Relaxed crystal structures

La3BiO6 (P21/c), relaxed in r2SCAN:
{"group": "P2_1/c", "cell": {"a": 11.39, "b": 5.744, "c": 17.357, "beta": 132.33}, "sites": [["La", "4e", 0.1444, 0.0547, 0.9803], ["La", "4e", 0.1483, 0.5303, 0.8157], ["La", "4e", 0.153, 0.0142, 0.6529], ["Bi", "4e", 0.4673, 0.4665, 0.129], ["O", "4e", -0.0319, 0.2496, -0.0155], ["O", "4e", 0.0033, 0.2204, 0.1685], ["O", "4e", 0.001, 0.22, 0.333], ["O", "4e", 0.3371, 0.2689, 0.1505], ["O", "4e", 0.3319, 0.3245, 0.9815], ["O", "4e", 0.6683, 0.2696, 0.2028]]}
